Relaxed point defects in CaEr2S4 (Pnma)

Each is one defect in a periodic cell, named by the atoms that it adds and removes. Nearby atoms may have rearranged, and its site needn't be the most stable one. Unless it was free, the lattice is the bulk crystal's, which may come from another functional.

S in place of one Ca atom (Ca11Er24S49, charge +1, atomic moments summing to 0.7 μB), loosely relaxed in r2SCAN:
84
Lattice="0 -11.5844 0 -12.8706 0 0 0 0 -13.0338" pbc="T T T"
S -3.291 -10.642 -12.673
S -3.321 -2.941 -12.661
S -3.252 -6.783 -12.636
S -11.814 -10.184 -12.446
Er -5.075 -4.842 -11.951
Er -5.035 -8.709 -11.919
Ca -11.051 -6.712 -11.938
Ca -11.15 -2.813 -11.927
Er -5.067 -0.983 -11.948
S -0.334 -8.866 -11.736
S -6.847 -10.626 -11.498
S -6.859 -6.776 -11.504
S -0.37 -4.878 -11.453
S -6.861 -2.913 -11.483
S -0.466 -1.059 -11.517
Er -1.881 -2.94 -10.36
Er -1.913 -10.77 -10.341
Er -1.953 -6.647 -10.288
S -10.104 -8.62 -9.919
S -10.055 -4.824 -9.921
S -10.079 -1.031 -9.889
S -3.533 -8.719 -9.628
S -3.66 -4.852 -9.584
S -3.652 -1.018 -9.596
Er -8.407 -10.628 -9.245
Er -8.326 -6.762 -9.145
Er -8.331 -2.89 -9.132
S -0.408 -10.613 -8.073
S -6.815 -8.708 -8.105
S -0.414 -6.785 -8.058
S -6.84 -0.946 -8.07
S -6.815 -4.835 -8.04
S -0.429 -2.903 -8.024
Ca -4.792 -10.63 -7.59
Er -11.442 -8.692 -7.593
Er -11.471 -4.829 -7.596
Er -11.462 -0.978 -7.606
Ca -4.789 -6.771 -7.547
Ca -4.79 -2.888 -7.548
S -9.736 -10.624 -6.87
S -9.735 -6.755 -6.835
S -9.748 -2.912 -6.821
S -3.128 -8.692 -6.178
S -3.112 -4.825 -6.164
S -3.126 -0.973 -6.169
Er -1.384 -10.63 -5.489
Ca -8.087 -8.701 -5.494
Ca -8.109 -4.824 -5.452
Ca -8.102 -0.962 -5.47
Er -1.377 -6.764 -5.439
Er -1.363 -2.889 -5.411
S -6.039 -10.627 -4.958
S -6.048 -6.764 -4.951
S -12.438 -4.837 -4.968
S -6.048 -2.889 -4.953
S -12.451 -8.714 -4.932
S -12.435 -0.934 -4.915
Er -4.559 -8.695 -3.889
Er -4.545 -4.817 -3.882
Er -4.54 -0.976 -3.87
S -9.254 -10.604 -3.411
S -9.194 -6.712 -3.437
S -9.211 -2.911 -3.414
S -2.737 -10.629 -3.104
S -2.807 -6.749 -3.112
S -2.799 -2.905 -3.087
Er -10.878 -8.569 -2.698
Er -10.981 -4.822 -2.622
Er -10.875 -1.042 -2.642
S -5.953 -8.696 -1.516
S -12.465 -6.777 -1.51
S -5.947 -4.806 -1.523
S -12.466 -2.883 -1.539
S -5.968 -0.953 -1.525
S -12.495 -10.547 -1.355
Ca -1.852 -8.632 -1.234
Er -7.826 -10.624 -1.059
Er -7.746 -6.726 -1.105
Er -7.795 -2.873 -1.063
Ca -1.776 -1.059 -1.057
Ca -1.664 -4.838 -1.047
S -9.492 -8.622 -0.396
S -9.533 -0.964 -0.362
S -9.523 -4.807 -0.348

S in place of one Ca atom (Ca11Er24S49, charge -1, atomic moments summing to 0.7 μB), loosely relaxed in r2SCAN:
84
Lattice="0 -11.5844 0 -12.8706 0 0 0 0 -13.0338" pbc="T T T"
S -3.246 -10.613 -12.671
S -3.308 -6.72 -12.707
S -3.237 -2.86 -12.676
Er -5.014 -8.676 -11.966
Ca -11.149 -6.832 -11.973
Er -5.056 -4.81 -11.995
Ca -11.085 -2.908 -11.992
Er -5.006 -0.943 -11.954
S -0.432 -1.056 -11.725
S -0.461 -8.527 -11.582
S -6.81 -10.605 -11.479
S -6.83 -6.747 -11.498
S -0.37 -4.789 -11.465
S -6.829 -2.877 -11.5
S -12.139 -11.023 -11.235
Er -1.769 -10.559 -10.362
Er -1.896 -6.728 -10.391
Er -1.928 -2.951 -10.317
S -10.072 -8.647 -9.904
S -10.037 -4.838 -9.948
S -10.058 -1.082 -9.874
S -3.605 -8.676 -9.611
S -3.669 -4.805 -9.62
S -3.58 -0.934 -9.612
Er -8.383 -10.626 -9.231
Er -8.32 -6.778 -9.158
Er -8.29 -2.924 -9.144
S -6.832 -8.712 -8.073
S -0.434 -6.741 -8.06
S -0.418 -2.88 -8.067
S -6.828 -0.955 -8.073
S -6.807 -4.845 -8.037
S -0.462 -10.616 -7.944
Ca -4.739 -10.616 -7.614
Er -11.483 -8.677 -7.618
Ca -4.757 -6.779 -7.589
Er -11.463 -4.828 -7.626
Ca -4.768 -2.872 -7.581
Er -11.468 -0.961 -7.581
S -9.742 -10.614 -6.874
S -9.742 -6.744 -6.857
S -9.736 -2.916 -6.847
S -3.103 -8.696 -6.154
S -3.112 -4.819 -6.194
S -3.107 -0.948 -6.159
Ca -8.126 -8.687 -5.446
Er -1.367 -6.757 -5.443
Ca -8.125 -4.829 -5.429
Er -1.376 -2.883 -5.445
Ca -8.125 -0.963 -5.445
Er -1.326 -10.612 -5.328
S -6.05 -10.611 -5.007
S -12.4 -8.647 -4.996
S -6.043 -6.753 -4.978
S -12.432 -4.815 -5.008
S -6.046 -2.898 -4.979
S -12.406 -1 -4.981
Er -4.565 -8.68 -3.881
Er -4.533 -4.83 -3.889
Er -4.58 -0.955 -3.897
S -9.201 -10.615 -3.41
S -9.219 -6.748 -3.442
S -9.218 -2.9 -3.44
S -2.879 -10.612 -3.092
S -2.793 -6.753 -3.114
S -2.804 -2.889 -3.122
Er -10.961 -4.825 -2.66
Er -10.96 -8.707 -2.602
Er -10.95 -0.937 -2.596
S -12.573 -10.616 -1.769
S -12.464 -6.742 -1.561
S -5.959 -4.817 -1.557
S -12.461 -2.901 -1.57
S -5.983 -8.716 -1.53
S -5.967 -0.933 -1.531
Ca -1.716 -0.94 -1.278
Ca -1.675 -8.674 -1.116
Er -7.8 -6.773 -1.113
Ca -1.635 -4.812 -1.059
Er -7.79 -2.869 -1.116
Er -7.877 -10.622 -1.009
S -9.505 -8.644 -0.362
S -9.519 -4.827 -0.371
S -9.511 -1.018 -0.354

S in place of one Ca atom (Ca11Er24S49, charge -3, atomic moments summing to 0.7 μB), relaxed in r2SCAN:
84
Lattice="0 -11.5844 0 -12.8706 0 0 0 0 -13.0338" pbc="T T T"
S -3.348 -2.916 -12.751
S -3.347 -6.738 -12.749
S -3.265 -10.62 -12.64
Ca -11.165 -6.853 -11.971
Er -5.058 -4.828 -11.982
Ca -11.168 -2.799 -11.971
Er -5.013 -8.697 -11.941
Er -5.014 -0.956 -11.941
S -0.475 -8.563 -11.656
S -0.476 -1.09 -11.656
S -6.824 -10.618 -11.513
S -6.837 -6.759 -11.525
S -0.359 -4.828 -11.533
S -6.835 -2.897 -11.524
Er -1.881 -6.752 -10.465
Er -1.881 -2.902 -10.465
Er -1.629 -10.619 -10.374
S -9.884 -8.516 -10.007
S -10.02 -4.828 -9.952
S -9.883 -1.138 -10.006
S -3.653 -4.827 -9.663
S -11.985 -10.621 -9.555
S -3.579 -8.693 -9.621
S -3.58 -0.963 -9.622
Er -8.391 -10.619 -9.27
Er -8.259 -6.732 -9.138
Er -8.259 -2.924 -9.138
S -6.783 -8.714 -8.084
S -0.44 -6.746 -8.11
S -0.441 -2.909 -8.109
S -6.786 -0.938 -8.083
S -6.727 -4.829 -8.024
Er -11.541 -8.765 -7.768
Er -11.543 -0.89 -7.766
Er -11.451 -4.827 -7.659
Ca -4.646 -10.619 -7.613
S -0.791 -10.619 -7.649
Ca -4.697 -6.8 -7.616
Ca -4.704 -2.854 -7.613
S -9.735 -10.621 -6.907
S -9.746 -6.759 -6.895
S -9.746 -2.895 -6.895
S -3.101 -4.825 -6.207
S -3.083 -8.717 -6.075
S -3.085 -0.937 -6.078
Ca -8.138 -8.695 -5.517
Er -1.355 -6.771 -5.482
Ca -8.139 -4.827 -5.473
Er -1.355 -2.881 -5.481
Ca -8.138 -0.961 -5.514
S -12.335 -8.597 -5.057
S -12.333 -1.059 -5.056
S -6.058 -10.619 -5.019
Er -1.214 -10.622 -4.989
S -6.054 -6.752 -5.006
S -12.424 -4.826 -5.027
S -6.052 -2.902 -5.003
Er -4.596 -8.678 -3.883
Er -4.542 -4.828 -3.91
Er -4.595 -0.974 -3.884
S -9.215 -6.741 -3.466
S -9.215 -2.912 -3.465
S -9.212 -10.618 -3.446
S -2.793 -6.749 -3.133
S -2.795 -2.907 -3.135
S -3.01 -10.618 -2.979
Er -10.965 -8.685 -2.676
Er -10.965 -4.826 -2.672
Er -10.964 -0.967 -2.676
S -12.707 -10.619 -2.109
S -12.475 -6.749 -1.608
S -6.002 -4.825 -1.59
S -12.474 -2.904 -1.608
S -6.007 -8.707 -1.529
S -6.003 -0.95 -1.531
Ca -1.708 -8.676 -1.094
Er -7.824 -6.772 -1.108
Ca -1.662 -4.827 -1.096
Er -7.825 -2.878 -1.105
Ca -1.707 -0.98 -1.093
Er -7.888 -10.623 -1.044
S -9.546 -8.66 -0.423
S -9.551 -4.825 -0.372
S -9.551 -0.995 -0.423

S in place of one Er atom (Ca12Er23S49, charge +1), loosely relaxed in r2SCAN:
84
Lattice="0 -11.5844 0 -12.8706 0 0 0 0 -13.0338" pbc="T T T"
S -3.295 -10.626 -12.689
S -3.331 -6.771 -12.69
S -3.325 -2.89 -12.693
Er -5.097 -8.735 -11.977
Ca -11.209 -6.771 -11.958
Er -5.063 -4.827 -11.958
Ca -11.209 -2.893 -11.967
Er -5.094 -0.931 -11.978
Ca -11.099 -10.616 -11.836
S -6.856 -10.627 -11.519
S -0.406 -8.7 -11.463
S -6.865 -6.766 -11.482
S -0.4 -4.83 -11.492
S -6.87 -2.891 -11.48
S -0.392 -0.962 -11.453
Er -1.908 -10.623 -10.388
Er -1.895 -6.764 -10.416
Er -1.895 -2.897 -10.418
S -10.123 -8.627 -9.912
S -10.101 -4.817 -9.928
S -10.089 -0.974 -9.885
S -3.7 -8.676 -9.598
S -3.631 -4.831 -9.616
S -3.702 -0.984 -9.597
Er -8.398 -6.759 -9.211
Er -8.399 -2.896 -9.209
S -8.286 -10.632 -8.645
S -7.047 -8.973 -8.057
S -6.819 -4.824 -8.1
S -7.049 -0.664 -8.068
S -0.443 -10.617 -8.047
S -0.473 -6.715 -8.031
S -0.479 -2.93 -8.031
Er -11.557 -8.619 -7.702
Er -11.558 -1.028 -7.696
Ca -4.656 -10.615 -7.593
Ca -4.609 -6.683 -7.599
Er -11.489 -4.817 -7.566
Ca -4.593 -2.98 -7.604
S -9.64 -10.617 -6.962
S -9.746 -6.768 -6.869
S -9.739 -2.873 -6.864
S -3.079 -8.685 -6.173
S -3.082 -0.971 -6.173
S -3.068 -4.824 -6.142
Ca -8.116 -4.825 -5.482
Er -1.341 -10.623 -5.419
Er -1.34 -6.772 -5.371
Er -1.336 -2.877 -5.369
Ca -8.138 -8.655 -5.284
Ca -8.134 -1 -5.268
S -6.029 -6.775 -5.085
S -6.024 -2.879 -5.088
S -6.037 -10.616 -5.005
S -12.364 -8.71 -5.026
S -12.41 -4.825 -4.964
S -12.357 -0.943 -5.023
Er -4.533 -8.693 -3.889
Er -4.561 -4.829 -3.881
Er -4.534 -0.958 -3.891
S -9.245 -10.625 -3.433
S -9.225 -6.754 -3.4
S -9.225 -2.904 -3.399
S -2.791 -10.618 -3.109
S -2.82 -6.749 -3.095
S -2.821 -2.905 -3.096
Er -10.988 -8.694 -2.614
Er -10.974 -4.831 -2.619
Er -10.99 -0.966 -2.607
S -6.012 -8.672 -1.583
S -12.499 -6.765 -1.562
S -6.013 -4.831 -1.554
S -12.499 -2.899 -1.556
S -6.013 -0.99 -1.583
S -12.47 -10.621 -1.513
Ca -1.685 -8.699 -1.059
Er -7.825 -6.764 -1.06
Ca -1.703 -4.833 -1.068
Er -7.825 -2.898 -1.058
Ca -1.681 -0.961 -1.06
Er -7.782 -10.623 -1.017
S -9.559 -8.694 -0.334
S -9.565 -4.831 -0.322
S -9.56 -0.968 -0.328

S in place of one Er atom (Ca12Er23S49, charge -1), relaxed in r2SCAN:
84
Lattice="0 -11.5844 0 -12.8706 0 0 0 0 -13.0338" pbc="T T T"
S -3.289 -10.623 -12.692
S -3.331 -6.761 -12.711
S -3.329 -2.892 -12.707
Ca -11.078 -10.619 -12.042
Ca -11.179 -6.775 -12.001
Er -5.078 -4.825 -11.975
Ca -11.183 -2.881 -12.001
Er -5.017 -8.721 -11.847
Er -5.018 -0.937 -11.846
S -0.373 -8.687 -11.511
S -6.858 -6.787 -11.493
S -0.374 -4.829 -11.518
S -6.861 -2.869 -11.493
S -0.375 -0.968 -11.511
S -6.434 -10.62 -10.811
Er -1.832 -10.618 -10.412
Er -1.87 -6.745 -10.426
Er -1.869 -2.914 -10.425
S -10.073 -8.688 -9.925
S -10.077 -4.827 -9.945
S -10.074 -0.964 -9.926
S -3.559 -8.653 -9.59
S -3.646 -4.829 -9.645
S -3.555 -1.003 -9.59
Er -8.368 -10.619 -9.077
Er -8.349 -6.763 -9.145
Er -8.35 -2.89 -9.145
S -0.442 -10.621 -8.069
S -0.457 -6.744 -8.067
S -6.841 -4.826 -8.053
S -0.457 -2.907 -8.065
S -6.893 -8.632 -7.937
S -6.894 -1.021 -7.936
Ca -4.861 -10.618 -7.833
Er -11.513 -8.68 -7.607
Ca -4.782 -6.752 -7.597
Er -11.502 -4.825 -7.623
Ca -4.783 -2.899 -7.596
Er -11.511 -0.973 -7.605
S -9.826 -10.618 -6.864
S -9.788 -6.747 -6.852
S -9.786 -2.907 -6.851
S -3.138 -8.701 -6.241
S -3.157 -4.826 -6.177
S -3.137 -0.952 -6.24
Er -1.377 -10.619 -5.47
Er -1.404 -6.764 -5.455
Er -1.405 -2.89 -5.454
Ca -8.2 -8.71 -5.373
Ca -8.14 -4.827 -5.43
Ca -8.198 -0.943 -5.371
S -6.077 -10.618 -4.971
S -12.478 -8.672 -4.995
S -12.471 -4.826 -4.999
S -12.479 -0.982 -4.996
S -6.073 -6.761 -4.939
S -6.073 -2.892 -4.937
Er -4.524 -8.707 -4.001
Er -4.524 -0.944 -4.001
Er -4.579 -4.827 -3.867
S -9.468 -10.62 -3.625
S -9.24 -6.747 -3.416
S -9.239 -2.907 -3.415
S -2.804 -10.618 -3.146
S -2.84 -6.773 -3.118
S -2.843 -2.879 -3.115
Er -11.014 -4.827 -2.652
Er -10.947 -8.732 -2.619
Er -10.948 -0.922 -2.619
S -12.516 -6.743 -1.575
S -12.515 -2.911 -1.576
S -12.513 -10.619 -1.534
S -5.897 -8.874 -1.497
S -6.042 -4.828 -1.535
S -5.899 -0.781 -1.498
S -7.06 -10.619 -1.259
Ca -1.682 -8.686 -1.099
Er -7.893 -6.814 -1.058
Ca -1.684 -4.826 -1.092
Er -7.892 -2.841 -1.059
Ca -1.68 -0.97 -1.101
S -9.546 -4.826 -0.362
S -9.572 -8.638 -0.343
S -9.572 -1.018 -0.341

S in place of one Er atom (Ca12Er23S49, charge -3), relaxed in r2SCAN:
84
Lattice="0 -11.5844 0 -12.8706 0 0 0 0 -13.0338" pbc="T T T"
S -3.289 -10.636 -12.748
S -3.26 -6.713 -12.66
S -3.291 -2.922 -12.693
Ca -11.133 -10.633 -12.043
Er -5.115 -8.742 -12.045
Ca -11.235 -6.742 -12.001
Er -5.07 -4.829 -12.002
Ca -11.174 -2.903 -12.021
Er -5.082 -0.956 -12.047
S -0.412 -8.697 -11.505
S -0.38 -4.821 -11.486
S -6.864 -2.897 -11.461
S -0.397 -0.979 -11.51
S -6.844 -6.76 -11.439
S -6.421 -10.677 -10.813
Er -1.898 -10.628 -10.442
Er -1.89 -6.762 -10.403
Er -1.893 -2.907 -10.413
S -10.085 -8.71 -9.892
S -10.085 -4.84 -9.914
S -10.088 -0.988 -9.905
S -3.627 -8.672 -9.658
S -3.658 -4.833 -9.625
S -3.606 -1.01 -9.643
Er -8.356 -10.645 -9.098
Er -8.361 -6.785 -9.138
Er -8.349 -2.905 -9.144
S -0.441 -10.645 -8.094
S -0.431 -6.762 -8.067
S -0.445 -2.924 -8.064
S -6.86 -4.844 -8.042
Ca -4.866 -10.649 -7.875
S -6.909 -8.662 -7.936
S -6.909 -1.039 -7.915
Er -11.511 -8.712 -7.588
Ca -4.789 -6.771 -7.648
Er -11.499 -4.841 -7.589
Ca -4.784 -2.906 -7.601
Er -11.51 -0.987 -7.588
S -9.814 -10.642 -6.846
S -9.787 -6.774 -6.829
S -9.783 -2.921 -6.835
S -3.094 -8.706 -6.316
S -3.164 -4.85 -6.182
S -3.17 -0.987 -6.209
Er -1.402 -10.663 -5.496
Er -1.391 -6.772 -5.464
Er -1.428 -2.907 -5.455
Ca -8.14 -4.852 -5.407
Ca -8.194 -8.74 -5.344
Ca -8.193 -0.961 -5.333
S -6.073 -10.642 -4.989
S -12.492 -8.709 -4.996
S -6.062 -6.775 -5.013
S -12.464 -4.837 -4.99
S -6.073 -2.936 -4.979
S -12.486 -1.001 -4.989
Er -4.498 -8.741 -4.096
Er -4.604 -4.853 -3.84
Er -4.606 -0.999 -3.843
S -9.413 -10.632 -3.546
S -9.22 -6.798 -3.391
S -9.252 -2.92 -3.414
S -2.807 -10.642 -3.181
S -2.808 -6.77 -3.166
S -2.812 -2.936 -3.13
Er -10.967 -8.748 -2.591
Er -10.973 -4.857 -2.602
Er -10.932 -0.935 -2.576
S -12.554 -10.643 -1.552
S -5.364 -8.188 -1.627
S -12.558 -6.742 -1.605
S -12.516 -2.934 -1.579
S -6.081 -4.838 -1.526
S -5.869 -1.126 -1.547
Ca -1.748 -8.682 -1.124
Ca -1.685 -4.831 -1.087
Er -7.835 -2.805 -1.063
Ca -1.699 -0.998 -1.117
S -6.87 -9.458 -0.98
Er -7.815 -6.976 -1.013
S -9.804 -8.601 -0.271
S -9.542 -4.867 -0.344
S -9.617 -1.025 -0.304

S in place of one Er atom (Ca12Er23S49, charge -2, atomic moments summing to 0.7 μB), loosely relaxed in r2SCAN:
84
Lattice="0 -11.5844 0 -12.8706 0 0 0 0 -13.0338" pbc="T T T"
S -3.296 -10.63 -12.741
S -3.287 -6.744 -12.674
S -3.295 -2.932 -12.692
Ca -11.128 -10.647 -12.03
Er -5.122 -8.763 -12.004
Ca -11.212 -6.75 -11.964
Er -5.067 -4.838 -11.984
Ca -11.184 -2.887 -12.005
Er -5.061 -0.971 -12.004
S -0.393 -8.702 -11.5
S -6.871 -6.783 -11.477
S -0.375 -4.833 -11.491
S -6.864 -2.904 -11.471
S -0.399 -0.977 -11.51
S -6.422 -10.696 -10.802
Er -1.892 -10.632 -10.432
Er -1.891 -6.767 -10.412
Er -1.887 -2.916 -10.409
S -10.078 -8.712 -9.914
S -10.085 -4.847 -9.924
S -10.087 -0.982 -9.905
S -3.628 -8.676 -9.662
S -3.654 -4.84 -9.629
S -3.592 -1.016 -9.629
Er -8.355 -10.646 -9.085
Er -8.355 -6.785 -9.136
Er -8.351 -2.907 -9.147
S -0.44 -10.648 -8.088
S -0.435 -6.761 -8.068
S -6.854 -4.844 -8.051
S -0.453 -2.924 -8.06
Ca -4.864 -10.655 -7.857
S -6.9 -8.66 -7.944
S -6.911 -1.044 -7.916
Er -11.51 -8.71 -7.601
Ca -4.787 -6.768 -7.648
Er -11.501 -4.836 -7.597
Ca -4.785 -2.904 -7.594
Er -11.512 -0.995 -7.586
S -9.82 -10.642 -6.847
S -9.788 -6.77 -6.84
S -9.779 -2.924 -6.838
S -3.096 -8.707 -6.321
S -3.159 -4.846 -6.184
S -3.166 -0.984 -6.197
Er -1.399 -10.661 -5.491
Er -1.393 -6.767 -5.469
Ca -8.19 -8.736 -5.367
Ca -8.135 -4.844 -5.419
Er -1.422 -2.906 -5.448
Ca -8.19 -0.96 -5.341
S -6.07 -10.632 -4.986
S -12.49 -8.702 -5
S -6.059 -6.772 -5.004
S -12.464 -4.842 -4.986
S -6.072 -2.924 -4.96
S -12.486 -0.996 -4.982
Er -4.489 -8.731 -4.115
Er -4.586 -4.843 -3.86
Er -4.596 -0.98 -3.853
S -9.408 -10.63 -3.55
S -9.227 -6.777 -3.406
S -9.246 -2.916 -3.409
S -2.811 -10.622 -3.166
S -2.822 -6.789 -3.149
S -2.819 -2.921 -3.12
Er -10.969 -8.753 -2.648
Er -10.989 -4.841 -2.627
Er -10.93 -0.937 -2.583
S -5.527 -8.264 -1.608
S -12.513 -6.761 -1.575
S -12.513 -2.932 -1.574
S -12.53 -10.633 -1.55
S -6.057 -4.832 -1.533
S -5.893 -1.026 -1.522
Ca -1.706 -8.689 -1.106
Ca -1.681 -4.841 -1.079
Er -7.834 -2.785 -1.063
Ca -1.692 -0.994 -1.11
S -6.934 -9.62 -1.007
Er -7.887 -6.827 -1.029
S -9.695 -8.611 -0.321
S -9.553 -4.837 -0.348
S -9.607 -1.018 -0.305

Ca in place of one S atom (Ca13Er24S47, charge +2), loosely relaxed in r2SCAN:
84
Lattice="0 -11.5844 0 -12.8706 0 0 0 0 -13.0338" pbc="T T T"
S -3.249 -6.791 -12.667
S -3.25 -2.864 -12.663
S -3.157 -10.619 -12.589
Ca -11.039 -10.621 -12.003
Ca -11.1 -6.709 -11.991
Er -5.026 -4.828 -11.957
Ca -11.106 -2.94 -11.987
Er -5.004 -8.692 -11.908
Er -5.007 -0.959 -11.91
S -6.837 -10.617 -11.523
S -6.822 -6.756 -11.507
S -0.369 -4.828 -11.473
S -6.821 -2.9 -11.508
S -0.151 -8.677 -11.01
S -0.151 -0.972 -11.007
Er -1.9 -6.711 -10.348
Er -1.892 -2.94 -10.345
Er -1.89 -10.621 -10.23
S -9.765 -8.686 -10.224
S -9.771 -0.975 -10.213
S -10.084 -4.831 -9.909
S -3.621 -8.681 -9.563
S -3.669 -4.824 -9.598
S -3.623 -0.975 -9.565
Er -8.263 -10.619 -9.16
Er -8.288 -6.742 -9.158
Er -8.283 -2.923 -9.158
Er -11.693 -8.551 -8.491
Er -11.691 -1.101 -8.458
S -6.819 -8.691 -8.029
S -0.555 -6.654 -8
S -6.846 -4.835 -7.991
S -0.553 -3.009 -7.993
S -6.824 -0.964 -8.03
S -0.373 -10.61 -7.858
Ca -4.778 -10.621 -7.552
Ca -4.744 -6.75 -7.572
Ca -4.752 -2.906 -7.573
Er -11.49 -4.835 -7.532
S -9.915 -6.962 -6.984
S -9.909 -2.716 -6.988
S -3.152 -8.686 -6.143
S -3.136 -4.823 -6.138
S -3.154 -0.974 -6.147
Ca -11.003 -10.593 -5.808
Ca -8.038 -8.588 -5.478
Ca -8.051 -1.067 -5.479
Er -1.407 -6.748 -5.391
Ca -8.181 -4.825 -5.44
Er -1.404 -2.901 -5.385
Er -1.562 -10.625 -5.293
S -6.071 -6.73 -4.954
S -6.091 -10.62 -4.923
S -12.435 -4.826 -4.938
S -6.072 -2.923 -4.949
S -12.594 -8.715 -4.763
S -12.563 -0.94 -4.803
Er -4.591 -8.665 -3.853
Er -4.54 -4.827 -3.854
Er -4.589 -0.988 -3.856
S -9.351 -10.615 -3.631
S -9.257 -6.755 -3.448
S -9.258 -2.896 -3.447
S -2.816 -6.758 -3.071
S -2.816 -2.896 -3.07
S -2.9 -10.62 -3.007
Er -11.013 -8.642 -2.562
Er -10.976 -4.825 -2.622
Er -11.016 -1.007 -2.572
S -5.936 -8.684 -1.502
S -12.48 -6.753 -1.457
S -5.949 -4.824 -1.523
S -12.482 -2.896 -1.465
S -5.93 -0.971 -1.506
S -12.474 -10.62 -1.397
Ca -1.715 -8.689 -1.162
Ca -1.717 -0.966 -1.153
Er -7.721 -10.623 -1.116
Er -7.757 -6.752 -1.12
Er -7.757 -2.896 -1.12
Ca -1.683 -4.826 -1.039
S -9.466 -8.71 -0.427
S -9.496 -4.822 -0.36
S -9.474 -0.944 -0.431

Ca in place of one S atom (Ca13Er24S47, charge +4), relaxed in r2SCAN:
84
Lattice="0 -11.5844 0 -12.8706 0 0 0 0 -13.0338" pbc="T T T"
S -3.262 -6.764 -12.694
S -3.263 -2.892 -12.693
S -3.131 -10.619 -12.6
Ca -11.04 -10.619 -12.017
Er -4.964 -8.656 -11.958
Ca -11.111 -6.705 -12.021
Er -5.067 -4.828 -11.953
Ca -11.111 -2.948 -12.018
Er -4.965 -0.997 -11.96
S -6.756 -10.619 -11.704
S -6.835 -6.784 -11.463
S -0.375 -4.83 -11.477
S -6.835 -2.872 -11.464
S -0.192 -1.009 -11.05
S -0.193 -8.644 -11.047
Er -1.958 -6.683 -10.376
Er -1.953 -2.971 -10.376
Er -1.93 -10.621 -10.27
S -9.78 -8.777 -10.155
S -9.781 -0.876 -10.152
S -10.118 -4.827 -9.84
S -3.64 -8.695 -9.57
S -3.732 -4.825 -9.594
S -3.642 -0.963 -9.571
Er -7.995 -10.617 -9.48
Er -8.318 -6.759 -9.122
Er -8.316 -2.896 -9.121
Er -11.838 -8.368 -8.612
Er -11.841 -1.285 -8.608
S -6.89 -8.745 -7.966
S -0.647 -6.547 -8.012
S -0.646 -3.113 -8.008
S -6.892 -0.906 -7.966
S -0.082 -10.615 -7.867
S -6.919 -4.829 -7.935
Ca -4.754 -6.746 -7.568
Ca -4.758 -2.908 -7.569
Ca -4.78 -10.619 -7.493
Er -11.496 -4.831 -7.458
S -10.017 -7.122 -6.987
S -10.019 -2.539 -6.989
S -3.128 -8.696 -6.155
S -3.13 -0.96 -6.158
S -3.142 -4.826 -6.116
Ca -11.053 -10.613 -5.817
Er -1.413 -6.746 -5.372
Er -1.414 -2.904 -5.368
Er -1.563 -10.623 -5.251
Ca -7.968 -8.521 -5.337
Ca -8.085 -4.826 -5.314
Ca -7.971 -1.135 -5.336
S -6.087 -10.619 -4.859
S -6.012 -6.714 -4.943
S -12.433 -4.824 -4.916
S -6.011 -2.94 -4.942
S -12.584 -8.728 -4.769
S -12.575 -0.928 -4.777
Er -4.549 -8.66 -3.838
Er -4.493 -4.827 -3.802
Er -4.548 -0.993 -3.84
S -9.357 -10.619 -3.728
S -9.236 -6.749 -3.436
S -9.236 -2.904 -3.435
S -2.783 -6.767 -3.053
S -2.785 -2.887 -3.052
S -2.876 -10.619 -2.986
Er -11.018 -8.635 -2.562
Er -10.965 -4.826 -2.611
Er -11.019 -1.017 -2.564
S -5.929 -8.66 -1.526
S -12.465 -6.751 -1.465
S -5.97 -4.826 -1.513
S -12.465 -2.901 -1.465
S -5.926 -0.995 -1.528
S -12.455 -10.62 -1.408
Er -7.709 -10.622 -1.277
Ca -1.685 -8.684 -1.156
Ca -1.687 -0.971 -1.156
Er -7.76 -6.755 -1.083
Er -7.759 -2.896 -1.084
Ca -1.665 -4.827 -1.036
S -9.452 -8.737 -0.436
S -9.455 -0.917 -0.436
S -9.499 -4.824 -0.333
